Relaxed structures from a DFT study of a vacancy of O at the 180° domain wall on (100) in polar orthorhombic (Pca21) Hf0.5Zr0.5O2

They can include metastable forms and reference structures, such as a clean host or a free molecule. Learned potentials proposed many of the starting structures, and made any amorphous part.

The defect with the wall at one place (Hf32O127Zr32, charge +1, net moment 1 μB), relaxed in r2SCAN+rVV10:
191
Lattice="5.0629 5.039 0 -5.0629 5.039 0 -0.0854 -0.0874 41.9046" pbc="T T T"
Hf -4.951 4.937 0.159
Hf 0.111 4.937 0.159
O -2.823 5.785 0.581
O 2.239 5.785 0.581
O -1.223 3.429 1.249
O -1.223 8.468 1.249
O 1.293 3.595 1.359
O 1.293 8.634 1.359
O -0.468 0.801 1.919
O -0.468 5.84 1.919
Zr -2.409 4.904 2.438
Zr 2.653 4.904 2.438
Hf 0.079 2.568 2.769
Hf 0.079 7.607 2.769
O -3.094 6.653 3.227
O 1.969 6.653 3.227
O -1.158 3.94 3.85
O 3.905 3.94 3.85
O -3.709 3.929 3.99
O 1.354 3.929 3.99
O -0.582 1.565 4.514
O -0.582 6.604 4.514
Zr -2.439 2.554 5.047
Zr -2.439 7.593 5.047
Hf 0.093 4.895 5.386
Hf 0.093 9.934 5.386
O -3.129 5.871 5.882
O 1.934 5.871 5.882
O -1.164 3.525 6.454
O -1.164 8.564 6.454
O 1.353 3.526 6.62
O 1.353 8.565 6.62
O -0.591 0.855 7.138
O -0.591 5.894 7.138
Zr -2.438 4.902 7.669
Zr 2.625 4.902 7.669
Hf 0.089 2.558 8.004
Hf 0.089 7.597 8.004
O -3.138 6.617 8.517
O 1.924 6.617 8.517
O -1.166 3.921 9.074
O 3.896 3.921 9.075
O -3.712 3.925 9.248
O 1.351 3.925 9.247
O -0.597 1.553 9.764
O -0.597 6.592 9.764
Zr -2.443 2.544 10.29
Zr -2.443 7.583 10.29
Hf 0.086 4.889 10.624
Hf 0.086 9.929 10.625
O -3.143 5.869 11.148
O 1.92 5.869 11.148
O -1.168 3.525 11.698
O -1.169 8.564 11.7
O 1.348 3.518 11.874
O 1.348 8.557 11.875
O -0.602 0.852 12.391
O -0.601 5.89 12.392
Zr -2.445 4.897 12.911
Zr 2.617 4.896 12.911
Hf 0.084 2.553 13.247
Hf 0.083 7.59 13.247
O -3.147 6.61 13.777
O 1.915 6.609 13.777
O -1.172 3.912 14.323
O 3.89 3.911 14.327
O -3.717 3.921 14.501
O 1.345 3.924 14.5
O -0.603 1.543 15.02
O -0.603 6.587 15.024
Zr -2.448 2.539 15.532
Zr -2.45 7.577 15.534
Hf 0.081 4.885 15.872
Hf 0.079 9.915 15.867
O -3.151 5.861 16.404
O 1.916 5.865 16.41
O -1.174 3.523 16.943
O -1.175 8.557 16.959
O 1.343 3.509 17.118
O 1.337 8.543 17.132
O -0.607 0.838 17.648
O -0.597 5.886 17.669
Zr -2.455 4.894 18.156
Zr 2.614 4.894 18.15
Hf 0.08 2.535 18.477
Hf 0.08 7.595 18.51
O -3.147 6.604 19.032
O 1.902 6.601 19.058
O -1.172 3.897 19.55
O 3.886 3.911 19.597
O 1.35 3.909 19.715
O -3.72 3.926 19.754
O -0.603 1.569 20.289
O -0.612 6.583 20.345
Zr -2.451 2.562 20.8
Zr -2.461 7.557 20.808
Hf 0.127 4.846 21.03
Hf 0.059 9.921 21.13
O -3.157 5.856 21.66
O 1.858 5.887 21.659
O -1.186 3.7 22.202
O -1.193 8.538 22.242
O 1.314 3.521 22.332
O 1.314 8.55 22.356
O -0.649 0.876 22.886
Zr 2.559 4.912 23.432
Zr -2.553 4.883 23.457
Hf 0.048 2.579 23.755
Hf 0.046 7.676 23.806
O -3.145 6.669 24.211
O 1.881 6.657 24.238
O -1.244 3.918 24.802
O 3.827 3.933 24.846
O -3.811 3.957 24.934
O 1.276 3.958 24.932
O -0.578 6.591 25.467
O -0.526 1.626 25.568
Zr -2.503 2.538 26.064
Zr 2.532 2.55 26.052
Hf -5.018 4.9 26.403
Hf 0.06 4.867 26.376
O -2.915 5.733 26.734
O 2.192 5.727 26.739
O 1.178 3.331 27.503
O -1.332 3.66 27.485
O 1.181 8.367 27.492
O -1.333 8.676 27.489
O 0.137 0.725 28.233
O 0.151 5.781 28.189
Zr -2.719 4.902 28.671
Zr 2.353 4.899 28.675
Hf -0.171 2.572 29.001
Hf -0.167 7.606 28.993
O -2.141 6.7 29.368
O 2.918 6.707 29.367
O -3.96 3.983 30.061
O 1.101 3.986 30.06
O -1.415 3.93 30.174
O 3.647 3.928 30.175
O 0.467 1.617 30.733
O 0.468 6.649 30.726
Zr -2.706 2.578 31.274
Zr 2.358 2.578 31.275
Hf -0.163 4.916 31.609
Hf 4.9 4.916 31.608
O -2.025 5.876 32.044
O 3.038 5.875 32.043
O 1.097 3.541 32.658
O 1.096 8.579 32.658
O -1.418 3.548 32.806
O -1.418 8.587 32.806
O 0.513 0.871 33.331
O 0.514 5.911 33.33
Zr -2.688 4.918 33.892
Zr 2.375 4.918 33.892
Hf -0.155 2.577 34.227
Hf -0.155 7.617 34.228
O -1.999 6.646 34.689
O 3.064 6.646 34.689
O -3.955 3.946 35.273
O 1.108 3.946 35.273
O -1.408 3.948 35.428
O 3.655 3.948 35.428
O 0.525 1.578 35.96
O 0.526 6.616 35.959
Zr -2.677 2.569 36.51
Zr 2.386 2.569 36.51
Hf -0.141 4.909 36.849
Hf 4.922 4.909 36.849
O -1.992 5.875 37.319
O 3.071 5.875 37.319
O 1.121 3.546 37.899
O 1.121 8.585 37.898
O -1.4 3.524 38.029
O -1.4 8.563 38.029
O 0.5 0.843 38.616
O 0.5 5.882 38.616
Zr -2.644 4.905 39.124
Zr 2.419 4.905 39.124
Hf -0.163 2.575 39.459
Hf -0.163 7.614 39.459
O -2.117 6.709 39.908
O 2.946 6.709 39.908
O -3.858 3.853 40.53
O 1.205 3.853 40.53
O -1.314 4.067 40.63
O 3.748 4.067 40.63
O 0.178 1.659 41.266
O 0.178 6.698 41.266
Zr -2.643 2.522 41.737
Zr 2.42 2.522 41.737

The defect with the wall at one place (Hf32O127Zr32, charge +1, net moment 1 μB), relaxed in r2SCAN+rVV10:
191
Lattice="5.0629 5.039 0 -5.0629 5.039 0 -0.0854 -0.0874 41.9046" pbc="T T T"
Hf -4.952 4.932 0.159
Hf 0.111 4.932 0.159
O -2.824 5.782 0.581
O 2.239 5.782 0.581
O -1.222 3.428 1.248
O -1.222 8.467 1.248
O 1.295 3.591 1.359
O 1.295 8.63 1.359
O -0.468 0.799 1.919
O -0.468 5.838 1.92
Zr -2.409 4.903 2.438
Zr 2.654 4.903 2.438
Hf 0.08 2.567 2.77
Hf 0.08 7.605 2.77
O -3.092 6.652 3.228
O 1.971 6.652 3.228
O -1.156 3.94 3.85
O 3.907 3.94 3.85
O -3.708 3.929 3.991
O 1.355 3.929 3.991
O -0.581 1.565 4.514
O -0.581 6.604 4.514
Zr -2.437 2.556 5.048
Zr -2.437 7.595 5.048
Hf 0.095 4.896 5.387
Hf 0.095 9.935 5.387
O -3.127 5.874 5.883
O 1.936 5.874 5.883
O -1.162 3.529 6.455
O -1.162 8.568 6.455
O 1.355 3.53 6.622
O 1.355 8.569 6.622
O -0.589 0.86 7.139
O -0.589 5.899 7.139
Zr -2.436 4.907 7.671
Zr 2.627 4.907 7.671
Hf 0.091 2.562 8.006
Hf 0.091 7.601 8.006
O -3.136 6.623 8.519
O 1.927 6.622 8.519
O -1.164 3.927 9.076
O 3.899 3.928 9.076
O -3.71 3.932 9.249
O 1.353 3.932 9.249
O -0.595 1.56 9.765
O -0.595 6.599 9.766
Zr -2.44 2.553 10.293
Zr -2.44 7.592 10.292
Hf 0.089 4.897 10.627
Hf 0.089 9.936 10.627
O -3.14 5.878 11.15
O 1.922 5.878 11.15
O -1.166 3.535 11.7
O -1.166 8.573 11.702
O 1.351 3.527 11.876
O 1.351 8.566 11.877
O -0.598 0.862 12.393
O -0.598 5.901 12.393
Zr -2.442 4.908 12.914
Zr 2.62 4.908 12.914
Hf 0.087 2.563 13.249
Hf 0.086 7.601 13.249
O -3.143 6.622 13.78
O 1.919 6.621 13.78
O -1.168 3.924 14.325
O 3.894 3.923 14.329
O -3.714 3.933 14.504
O 1.348 3.937 14.503
O -0.6 1.556 15.022
O -0.6 6.6 15.026
Zr -2.444 2.553 15.534
Zr -2.446 7.592 15.537
Hf -4.98 4.89 15.869
Hf 0.085 4.899 15.874
O -3.148 5.877 16.407
O 1.919 5.881 16.413
O -1.171 3.539 16.944
O -1.171 8.573 16.962
O 1.348 3.526 17.121
O 1.341 8.559 17.136
O -0.605 0.855 17.648
O -0.594 5.903 17.67
Zr -2.451 4.911 18.16
Zr 2.619 4.912 18.154
Hf 0.083 2.551 18.478
Hf 0.084 7.611 18.513
O -3.145 6.62 19.037
O 1.905 6.617 19.061
O -1.167 3.915 19.551
O 3.891 3.93 19.6
O 1.354 3.926 19.722
O -3.715 3.942 19.762
O -0.603 1.586 20.283
O -0.613 6.6 20.344
Zr -2.444 2.58 20.805
Zr -2.456 7.577 20.811
Hf 0.128 4.866 21.033
Hf -5.001 4.904 21.132
O -3.159 5.883 21.669
O 1.851 5.914 21.665
O -1.184 3.721 22.202
O -1.188 8.558 22.245
O 1.318 3.545 22.344
O 1.32 8.578 22.369
O -0.666 0.911 22.866
Zr 2.558 4.939 23.435
Zr -2.549 4.91 23.464
Hf 0.044 2.599 23.76
Hf 0.05 7.703 23.811
O -3.187 6.667 24.239
O 1.852 6.657 24.259
O -1.23 3.958 24.802
O 3.841 3.98 24.845
O -3.793 3.958 24.968
O 1.288 3.96 24.964
O -0.67 6.583 25.406
O -0.624 1.61 25.517
Zr -2.487 2.571 26.075
Zr 2.551 2.588 26.061
Hf -5.038 4.942 26.426
Hf 0.036 4.918 26.393
O -3.156 5.867 26.838
O 1.909 5.866 26.841
O -1.232 3.576 27.44
O -1.235 8.602 27.44
O 1.275 3.53 27.556
O 1.28 8.57 27.555
O -0.549 0.844 28.199
O -0.542 5.896 28.159
Zr -2.512 4.934 28.678
Zr 2.544 4.93 28.686
Hf 0.07 2.608 29.012
Hf 0.068 7.646 29.005
O -2.892 6.791 29.357
O 2.165 6.789 29.357
O -1.326 3.83 30.108
O 3.735 3.829 30.112
O -3.874 4.156 30.126
O 1.187 4.155 30.129
O 0.168 1.718 30.846
O 0.156 6.753 30.839
Zr -2.713 2.58 31.292
Zr 2.353 2.577 31.294
Hf -0.163 4.916 31.62
Hf 4.902 4.917 31.616
O -2.134 5.815 31.993
O 2.93 5.817 31.989
O 1.11 3.5 32.688
O 1.109 8.538 32.686
O -1.408 3.55 32.797
O -1.407 8.591 32.798
O 0.473 0.826 33.359
O 0.474 5.867 33.358
Zr -2.697 4.899 33.894
Zr 2.367 4.9 33.893
Hf -0.157 2.565 34.228
Hf -0.157 7.605 34.228
O -2.021 6.644 34.667
O 3.042 6.644 34.667
O -3.957 3.937 35.284
O 1.106 3.937 35.283
O -1.409 3.934 35.425
O 3.654 3.934 35.425
O 0.514 1.572 35.965
O 0.514 6.611 35.965
Zr -2.682 2.559 36.508
Zr 2.381 2.559 36.508
Hf -0.143 4.897 36.849
Hf 4.919 4.897 36.849
O -2 5.862 37.311
O 3.063 5.862 37.311
O 1.12 3.534 37.902
O 1.12 8.573 37.901
O -1.401 3.514 38.027
O -1.401 8.553 38.027
O 0.494 0.831 38.617
O 0.494 5.87 38.616
Zr -2.646 4.897 39.123
Zr 2.417 4.897 39.123
Hf -0.164 2.566 39.458
Hf -0.164 7.605 39.458
O -2.122 6.702 39.905
O 2.941 6.702 39.905
O -3.858 3.847 40.531
O 1.204 3.847 40.531
O -1.315 4.06 40.628
O 3.748 4.06 40.628
O 0.172 1.653 41.267
O 0.171 6.692 41.267
Zr -2.641 2.518 41.737
Zr 2.422 2.518 41.737
